Relaxed crystal structures

YCu2Ga3 (C2/m), relaxed in r2SCAN+rVV10:
{"group": "C2/m", "cell": {"a": 15.913, "b": 4.009, "c": 9.533, "beta": 104.33}, "sites": [["Y", "2a", 0, 0, 0], ["Y", "4i", 0.1537, 0, 0.7048], ["Cu", "4i", 0.2061, 0, 0.0862], ["Cu", "4i", 0.3531, 0, 0.5461], ["Cu", "4i", 0.4889, 0, 0.2353], ["Ga", "2d", 0, 0.5, 0.5], ["Ga", "4i", 0.0511, 0, 0.3558], ["Ga", "4i", 0.2188, 0, 0.3629], ["Ga", "4i", 0.3538, 0, 0.0614], ["Ga", "4i", 0.3647, 0, 0.8087]]}

YCu2Ga3 (P6/mmm), relaxed in r2SCAN+rVV10:
{"group": "P6/mmm", "cell": {"a": 5.248, "c": 4.011}, "sites": [["Y", "1a", 0, 0, 0], ["Cu", "2c", "1/3", "2/3", 0], ["Ga", "3g", 0.5, 0, 0.5]]}

BaCu2Zn3 (Cmcm), relaxed in r2SCAN+rVV10:
{"group": "Cmcm", "cell": {"a": 10.487, "b": 8.05, "c": 5.165}, "sites": [["Ba", "4c", 0, 0.1571, 0.25], ["Cu", "8e", 0.2991, 0, 0], ["Zn", "4c", 0, 0.573, 0.25], ["Zn", "8g", 0.1987, 0.7698, 0.25]]}

BaCu2Zn3 (P6/mmm), relaxed in r2SCAN+rVV10:
{"group": "P6/mmm", "cell": {"a": 5.582, "c": 4.038}, "sites": [["Ba", "1a", 0, 0, 0], ["Cu", "2c", "1/3", "2/3", 0], ["Zn", "3g", 0.5, 0, 0.5]]}

Y3Cu2Ga (P-3m1), relaxed in r2SCAN+rVV10:
{"group": "P-3m1", "cell": {"a": 4.94, "c": 12.083}, "sites": [["Y", "2c", 0, 0, 0.2437], ["Y", "2d", "1/3", "2/3", 0.0784], ["Y", "2d", "1/3", "2/3", 0.5842], ["Cu", "1a", 0, 0, 0], ["Cu", "1b", 0, 0, 0.5], ["Cu", "2d", "1/3", "2/3", 0.8324], ["Ga", "2d", "1/3", "2/3", 0.3319]]}

Y3Cu2Ga (Cmcm), relaxed in r2SCAN+rVV10:
{"group": "Cmcm", "cell": {"a": 3.69, "b": 10.981, "c": 13.053}, "sites": [["Y", "4c", 0, 0.1505, 0.25], ["Y", "8f", 0, 0.1378, 0.5761], ["Ga", "4c", 0, 0.429, 0.25], ["Cu", "8f", 0, 0.4293, 0.5867]]}

Y3Cu2Ga (P21/m), relaxed in r2SCAN+rVV10:
{"group": "P2_1/m", "cell": {"a": 3.662, "b": 13.223, "c": 5.591, "beta": 103.81}, "sites": [["Y", "2e", 0.1277, 0.25, 0.3015], ["Y", "4f", 0.121, 0.5762, 0.274], ["Ga", "2e", 0.4418, 0.25, 0.8567], ["Cu", "4f", 0.4393, 0.5865, 0.8565]]}
